Relaxed structures: P63/mmc Cr2AlC(0001) on Fm-3m CaS(100)

12 cells of Cr2AlC(0001) on 5 of CaS(100), with [11-20] along [001]; the film is strained by +0.6% and −3.2% in the plane and +0.6% along its normal. The learned potential PET-MAD placed the film on the substrate, for up to three pairs of terminations. DFT then relaxed up to 6 Å on each side of the interface, with the rest of the substrate held and the rest of the film rigid, and the same atoms of each slab alone.

The interface (24 Al, 24 C, 35 Ca, 48 Cr and 35 S atoms), relaxed in r2SCAN+rVV10:
166
Lattice="4.0193 4.0193 0 -12.0579 8.0386 0 0 0 44.8" pbc="T T F"
S -2.006 2.008 7.246
S -6.026 6.027 7.246
S -2.006 6.027 7.246
S -10.045 10.046 7.246
S -6.026 10.046 7.246
Ca -4.016 4.017 7.327
Ca 0.003 4.017 7.327
Ca -12.054 8.036 7.327
Ca -8.035 8.036 7.327
Ca -4.016 8.036 7.327
S 0 -0.001 10.121
Ca -2.007 2.009 10.086
S -4.019 4.019 10.121
S 0 4.019 10.121
Ca -6.027 6.028 10.086
Ca -2.007 6.028 10.086
S -8.038 8.038 10.121
S -4.019 8.038 10.121
Ca -10.046 10.047 10.086
Ca -6.027 10.048 10.086
Ca 0 0 12.943
S -2.01 2.01 12.943
S 2.01 2.01 12.943
Ca -4.019 4.019 12.943
Ca 0 4.019 12.943
S -6.029 6.029 12.943
S -2.01 6.029 12.943
Ca -8.039 8.039 12.943
Ca -4.019 8.039 12.943
S -6.029 10.048 12.943
S 0 0 15.785
Ca -2.01 2.01 15.785
Ca 2.01 2.01 15.785
S -4.019 4.019 15.785
S 0 4.019 15.785
Ca -6.029 6.029 15.785
Ca -2.01 6.029 15.785
S -8.039 8.039 15.785
S -4.019 8.039 15.785
Ca -6.029 10.048 15.785
Ca 0 0 18.628
S -2.01 2.01 18.628
S 2.01 2.01 18.628
Ca -4.019 4.019 18.628
Ca 0 4.019 18.628
S -6.029 6.029 18.628
S -2.01 6.029 18.628
Ca -8.039 8.039 18.628
Ca -4.019 8.039 18.628
S -6.029 10.048 18.628
Ca -1.999 1.999 21.414
S -0.002 4.021 21.434
Ca -6.027 10.047 21.419
S -8.023 12.043 21.41
Ca 1.996 2.024 21.477
S -4.014 4.015 21.492
Ca -6.014 6.015 21.451
Ca -1.998 6.019 21.496
S -8.012 8.013 21.504
S -4.046 8.066 21.519
S 1.922 2.099 24.21
S -1.958 5.979 24.212
Ca -7.957 11.977 24.167
Ca -3.958 3.961 24.347
Ca -0.004 4.026 24.259
Ca -3.913 7.935 24.334
Ca -8.144 8.146 24.299
S -6.065 6.067 24.945
S -6.115 10.137 24.914
S -1.792 1.795 24.955
Cr 1.569 2.454 26.703
Cr -1.842 5.862 26.715
Cr -0.57 0.573 26.831
Cr -1.248 3.126 26.848
Cr 0.897 5.27 26.849
Cr -9.87 7.743 26.793
Cr -7.739 9.872 26.793
Cr -6.46 4.589 26.881
Cr -4.585 6.463 26.881
Cr -7.111 7.112 26.907
Cr -5.185 9.208 26.874
Cr -3.855 3.857 27.036
C -9.384 9.387 27.748
C -0.004 2.075 27.828
C 1.947 4.026 27.828
C -0.715 4.737 27.799
C -7.423 11.445 27.845
C -3.351 5.425 27.905
C -8.729 6.727 27.916
C -1.404 7.373 27.903
C -4.041 8.063 27.865
C -6.724 8.732 27.916
C -2.719 2.721 28.021
C -6.06 6.063 28.058
Cr 0.418 3.604 28.913
Cr -10.954 8.977 28.902
Cr -8.974 10.956 28.902
Cr -1.574 1.576 29.002
Cr -2.222 4.315 29.002
Cr -7.651 5.592 29.028
Cr -0.293 6.244 29.002
Cr -2.936 6.957 28.969
Cr -5.589 7.654 29.027
Cr -8.309 8.311 28.951
Cr -6.299 10.322 28.994
Cr -4.927 4.929 29.059
Al 1.553 2.468 31.039
Al -0.439 0.441 31.053
Al -1.103 3.139 31.067
Al -3.787 3.789 31.088
Al -6.493 4.466 31.094
Al 0.882 5.124 31.067
Al -1.801 5.822 31.09
Al -4.464 6.495 31.094
Al -7.162 7.164 31.075
Al -9.836 7.842 31.059
Al -5.158 9.179 31.094
Al -7.841 9.838 31.059
Cr -1.589 1.593 33.159
Cr 0.421 3.603 33.159
Cr -2.259 4.272 33.159
Cr -4.939 4.942 33.159
Cr -7.618 5.612 33.159
Cr -0.249 6.282 33.159
Cr -2.929 6.952 33.159
Cr -5.608 7.622 33.159
Cr -8.288 8.292 33.159
Cr -10.967 8.962 33.159
Cr -6.278 10.301 33.159
Cr -8.958 10.971 33.159
C -0.034 2.047 34.253
C -2.713 2.717 34.253
C 1.976 4.057 34.253
C -0.703 4.727 34.253
C -3.383 5.397 34.253
C -6.063 6.067 34.253
C -8.742 6.737 34.253
C -1.373 7.407 34.253
C -4.053 8.076 34.253
C -6.732 8.746 34.253
C -9.412 9.416 34.253
C -7.402 11.426 34.253
Cr -0.487 0.489 35.324
Cr 1.523 2.499 35.324
Cr -1.156 3.169 35.324
Cr -3.836 3.839 35.324
Cr -6.516 4.508 35.324
Cr 0.853 5.178 35.324
Cr -1.826 5.848 35.324
Cr -4.506 6.518 35.324
Cr -7.185 7.188 35.324
Cr -9.865 7.858 35.324
Cr -5.176 9.198 35.324
Cr -7.855 9.867 35.324
Al -1.609 1.613 37.506
Al 0.4 3.623 37.506
Al -2.279 4.293 37.506
Al -4.959 4.963 37.506
Al -7.638 5.633 37.506
Al -0.269 6.302 37.506
Al -2.949 6.972 37.506
Al -5.628 7.642 37.506
Al -8.308 8.312 37.506
Al -10.988 8.982 37.506
Al -6.298 10.322 37.506
Al -8.978 10.992 37.506

The strained slab of P63/mmc Cr2AlC(0001) alone (24 Al, 24 C and 48 Cr atoms), relaxed in r2SCAN+rVV10:
96
Lattice="4.0193 4.0193 0 -12.0579 8.0386 0 0 0 24" pbc="T T F"
Cr -0.48 0.478 6.699
Cr 1.53 2.487 6.699
Cr -1.15 3.157 6.699
Cr -3.83 3.827 6.699
Cr -6.509 4.497 6.699
Cr 0.86 5.167 6.699
Cr -1.82 5.837 6.699
Cr -4.5 6.507 6.699
Cr -7.179 7.177 6.699
Cr -9.858 7.846 6.699
Cr -5.169 9.186 6.699
Cr -7.849 9.856 6.699
C -0.027 2.035 7.723
C -2.707 2.704 7.723
C 1.982 4.044 7.723
C -0.697 4.714 7.723
C -3.377 5.384 7.723
C -6.056 6.054 7.723
C -8.736 6.724 7.723
C -1.367 7.394 7.723
C -4.047 8.064 7.723
C -6.726 8.733 7.723
C -9.406 9.403 7.723
C -7.396 11.413 7.723
Cr -1.589 1.586 8.826
Cr 0.421 3.595 8.826
Cr -2.259 4.265 8.826
Cr -4.938 4.935 8.826
Cr -7.618 5.605 8.826
Cr -0.249 6.275 8.826
Cr -2.928 6.945 8.826
Cr -5.608 7.615 8.826
Cr -8.288 8.285 8.826
Cr -10.967 8.955 8.826
Cr -6.278 10.294 8.826
Cr -8.957 10.964 8.826
Al -0.451 0.448 10.919
Al 1.559 2.457 10.919
Al -1.121 3.127 10.919
Al -3.801 3.797 10.919
Al -6.48 4.467 10.919
Al 0.889 5.137 10.919
Al -1.791 5.807 10.919
Al -4.471 6.476 10.919
Al -7.15 7.146 10.919
Al -9.829 7.816 10.919
Al -5.14 9.156 10.919
Al -7.82 9.826 10.919
Cr -1.585 1.583 13.005
Cr 0.425 3.592 13.005
Cr -2.255 4.262 13.005
Cr -4.934 4.932 13.005
Cr -7.614 5.602 13.005
Cr -0.245 6.272 13.005
Cr -2.925 6.942 13.005
Cr -5.604 7.612 13.005
Cr -8.284 8.281 13.005
Cr -10.963 8.951 13.005
Cr -6.274 10.291 13.005
Cr -8.954 10.961 13.005
C -0.029 2.037 14.099
C -2.709 2.707 14.099
C 1.98 4.047 14.099
C -0.699 4.716 14.099
C -3.379 5.386 14.099
C -6.059 6.056 14.099
C -8.738 6.726 14.099
C -1.369 7.396 14.099
C -4.049 8.066 14.099
C -6.728 8.736 14.099
C -9.408 9.406 14.099
C -7.398 11.415 14.099
Cr -0.482 0.479 15.171
Cr 1.527 2.488 15.171
Cr -1.152 3.158 15.171
Cr -3.832 3.828 15.171
Cr -6.511 4.498 15.171
Cr 0.857 5.168 15.171
Cr -1.822 5.838 15.171
Cr -4.502 6.508 15.171
Cr -7.181 7.178 15.171
Cr -9.861 7.847 15.171
Cr -5.172 9.187 15.171
Cr -7.851 9.857 15.171
Al -1.605 1.603 17.352
Al 0.405 3.613 17.352
Al -2.275 4.282 17.352
Al -4.955 4.952 17.352
Al -7.634 5.622 17.352
Al -0.265 6.292 17.352
Al -2.945 6.962 17.352
Al -5.624 7.632 17.352
Al -8.304 8.302 17.352
Al -10.983 8.972 17.352
Al -6.294 10.311 17.352
Al -8.974 10.981 17.352

The interface (24 Al, 24 C, 35 Ca, 48 Cr and 35 S atoms), relaxed in r2SCAN+rVV10:
166
Lattice="4.0193 4.0193 0 -12.0579 8.0386 0 0 0 44.8" pbc="T T F"
S -2.006 2.008 7.027
S -6.026 6.027 7.027
S -2.006 6.027 7.027
S -10.045 10.046 7.027
S -6.026 10.046 7.027
Ca -4.016 4.017 7.109
Ca 0.003 4.017 7.109
Ca -12.054 8.036 7.109
Ca -8.035 8.036 7.109
Ca -4.016 8.036 7.109
S 0 -0.001 9.902
Ca -2.007 2.009 9.867
S -4.019 4.019 9.902
S 0 4.019 9.902
Ca -6.027 6.028 9.867
Ca -2.007 6.028 9.867
S -8.038 8.038 9.902
S -4.019 8.038 9.902
Ca -10.046 10.047 9.867
Ca -6.027 10.048 9.867
Ca 0 0 12.725
S -2.01 2.01 12.725
S 2.01 2.01 12.725
Ca -4.019 4.019 12.725
Ca 0 4.019 12.725
S -6.029 6.029 12.725
S -2.01 6.029 12.725
Ca -8.039 8.039 12.725
Ca -4.019 8.039 12.725
S -6.029 10.048 12.725
S 0 0 15.567
Ca -2.01 2.01 15.567
Ca 2.01 2.01 15.567
S -4.019 4.019 15.567
S 0 4.019 15.567
Ca -6.029 6.029 15.567
Ca -2.01 6.029 15.567
S -8.039 8.039 15.567
S -4.019 8.039 15.567
Ca -6.029 10.048 15.567
Ca 0 0 18.409
S -2.01 2.01 18.409
S 2.01 2.01 18.409
Ca -4.019 4.019 18.409
Ca 0 4.019 18.409
S -6.029 6.029 18.409
S -2.01 6.029 18.409
Ca -8.039 8.039 18.409
Ca -4.019 8.039 18.409
S -6.029 10.048 18.409
Ca -2.008 2.007 21.228
Ca 2.004 2.014 21.239
S -0.021 4.039 21.238
Ca -6.035 6.033 21.241
Ca -2.015 6.032 21.25
S -8.044 8.042 21.243
S -4.013 8.031 21.241
S -8.022 12.04 21.234
S -4.025 4.023 21.252
Ca -6.024 10.041 21.256
Ca -0.02 0.018 24.048
S -2.022 2.019 23.986
S -6.044 6.038 24.015
S -10.045 10.043 24.04
Ca -4.026 4.021 24.066
Ca 0.024 3.993 24.059
Ca -8.047 8.044 24.058
Ca -4.027 8.041 24.06
S -6.01 10.025 24.224
S -2.028 6.041 24.334
Al -5.615 9.618 26.896
Al -2.269 6.277 26.952
Al -0.897 0.881 27.159
Al -1.56 3.594 27.24
Al -4.277 4.263 27.188
Al -7.007 4.901 27.169
Al 0.411 5.561 27.24
Al -4.916 6.992 27.168
Al -7.705 7.691 27.203
Al -10.344 8.299 27.207
Al -8.315 10.326 27.205
Al 1.013 2.989 27.252
Cr -2.061 2.045 29.238
Cr -2.732 4.731 29.227
Cr -5.417 5.402 29.21
Cr -8.106 6.072 29.196
Cr -0.727 6.736 29.226
Cr -3.393 7.397 29.237
Cr -6.087 8.091 29.197
Cr -6.755 10.758 29.209
Cr 0.603 1.384 29.262
Cr 2.62 3.4 29.261
Cr -0.054 4.058 29.329
Cr -8.775 8.76 29.275
C -3.192 3.176 30.309
C -1.185 5.189 30.345
C -3.86 5.853 30.31
C -6.543 6.528 30.281
C -9.218 7.187 30.312
C -1.849 7.864 30.309
C -4.524 8.528 30.293
C -7.203 9.201 30.312
C -9.891 9.875 30.346
C -7.87 11.873 30.327
C -0.512 2.499 30.359
C 1.504 4.515 30.359
Cr -0.957 0.941 31.416
Cr 1.054 2.948 31.438
Cr -1.647 3.624 31.418
Cr -4.315 4.299 31.387
Cr -6.992 4.968 31.382
Cr 0.38 5.651 31.418
Cr -2.304 6.307 31.409
Cr -4.984 6.976 31.383
Cr -7.653 7.636 31.391
Cr -10.338 8.3 31.409
Cr -5.643 9.646 31.384
Cr -8.316 10.322 31.409
Al 0.586 1.409 33.489
Al -2.094 2.078 33.489
Al 2.595 3.418 33.489
Al -0.084 4.088 33.489
Al -2.764 4.758 33.489
Al -5.443 5.428 33.489
Al -8.123 6.098 33.489
Al -0.754 6.768 33.489
Al -3.434 7.437 33.489
Al -6.113 8.107 33.489
Al -8.793 8.777 33.489
Al -6.783 10.787 33.489
Cr -0.964 0.954 35.595
Cr 1.045 2.963 35.595
Cr -1.634 3.633 35.595
Cr -4.314 4.303 35.595
Cr -6.993 4.973 35.595
Cr 0.375 5.643 35.595
Cr -2.304 6.313 35.595
Cr -4.984 6.983 35.595
Cr -7.663 7.652 35.595
Cr -10.343 8.322 35.595
Cr -5.654 9.662 35.595
Cr -8.333 10.332 35.595
C -0.513 2.51 36.706
C -3.193 3.18 36.706
C 1.497 4.52 36.706
C -1.183 5.19 36.706
C -3.862 5.86 36.706
C -6.542 6.529 36.706
C -9.222 7.199 36.706
C -1.853 7.869 36.706
C -4.532 8.539 36.706
C -7.212 9.209 36.706
C -9.891 9.879 36.706
C -7.882 11.889 36.706
Cr 0.611 1.387 37.743
Cr -2.068 2.057 37.743
Cr 2.621 3.396 37.743
Cr -0.059 4.066 37.743
Cr -2.738 4.736 37.743
Cr -5.418 5.406 37.743
Cr -8.097 6.076 37.743
Cr -0.729 6.746 37.743
Cr -3.408 7.416 37.743
Cr -6.088 8.086 37.743
Cr -8.767 8.755 37.743
Cr -6.758 10.765 37.743

The strained slab of P63/mmc Cr2AlC(0001) alone (24 Al, 24 C and 48 Cr atoms), relaxed in r2SCAN+rVV10:
96
Lattice="4.0193 4.0193 0 -12.0579 8.0386 0 0 0 24" pbc="T T F"
Al -0.947 0.918 6.77
Al 1.063 2.928 6.77
Al -1.616 3.598 6.771
Al -4.296 4.267 6.771
Al -6.975 4.938 6.771
Al 0.394 5.608 6.771
Al -2.287 6.277 6.77
Al -4.965 6.947 6.771
Al -7.646 7.617 6.77
Al -10.325 8.287 6.77
Al -5.636 9.626 6.77
Al -8.316 10.296 6.771
Cr 0.609 1.374 8.849
Cr -2.07 2.044 8.85
Cr 2.619 3.383 8.849
Cr -0.061 4.053 8.85
Cr -2.74 4.723 8.85
Cr -5.42 5.393 8.85
Cr -8.099 6.063 8.85
Cr -0.731 6.733 8.85
Cr -3.41 7.402 8.85
Cr -6.09 8.072 8.85
Cr -8.769 8.742 8.85
Cr -6.759 10.752 8.85
C -0.512 2.494 9.936
C -3.191 3.164 9.936
C 1.498 4.504 9.936
C -1.181 5.174 9.937
C -3.861 5.843 9.937
C -6.541 6.513 9.936
C -9.22 7.183 9.936
C -1.851 7.853 9.937
C -4.531 8.523 9.936
C -7.211 9.193 9.936
C -9.89 9.863 9.936
C -7.88 11.872 9.936
Cr -0.963 0.934 11.017
Cr 1.047 2.944 11.017
Cr -1.633 3.614 11.017
Cr -4.312 4.284 11.017
Cr -6.992 4.954 11.017
Cr 0.377 5.624 11.017
Cr -2.302 6.293 11.017
Cr -4.982 6.963 11.017
Cr -7.661 7.633 11.017
Cr -10.341 8.303 11.017
Cr -5.652 9.643 11.017
Cr -8.332 10.313 11.017
Al 0.584 1.399 13.101
Al -2.096 2.068 13.101
Al 2.593 3.408 13.101
Al -0.086 4.078 13.101
Al -2.766 4.748 13.101
Al -5.445 5.418 13.101
Al -8.125 6.088 13.101
Al -0.756 6.758 13.101
Al -3.436 7.428 13.101
Al -6.115 8.097 13.101
Al -8.795 8.767 13.101
Al -6.785 10.777 13.101
Cr -0.966 0.944 15.206
Cr 1.044 2.954 15.206
Cr -1.636 3.623 15.206
Cr -4.316 4.293 15.206
Cr -6.995 4.963 15.206
Cr 0.374 5.633 15.206
Cr -2.306 6.303 15.206
Cr -4.986 6.973 15.206
Cr -7.665 7.643 15.206
Cr -10.345 8.312 15.206
Cr -5.655 9.652 15.206
Cr -8.335 10.322 15.206
C -0.515 2.5 16.317
C -3.194 3.17 16.317
C 1.495 4.51 16.317
C -1.185 5.18 16.317
C -3.864 5.85 16.317
C -6.544 6.52 16.317
C -9.223 7.19 16.317
C -1.855 7.859 16.317
C -4.534 8.529 16.317
C -7.214 9.199 16.317
C -9.893 9.869 16.317
C -7.884 11.879 16.317
Cr 0.609 1.377 17.354
Cr -2.07 2.047 17.354
Cr 2.619 3.387 17.354
Cr -0.061 4.056 17.354
Cr -2.74 4.726 17.354
Cr -5.42 5.396 17.354
Cr -8.099 6.066 17.354
Cr -0.731 6.736 17.354
Cr -3.41 7.406 17.354
Cr -6.09 8.076 17.354
Cr -8.769 8.746 17.354
Cr -6.759 10.755 17.354
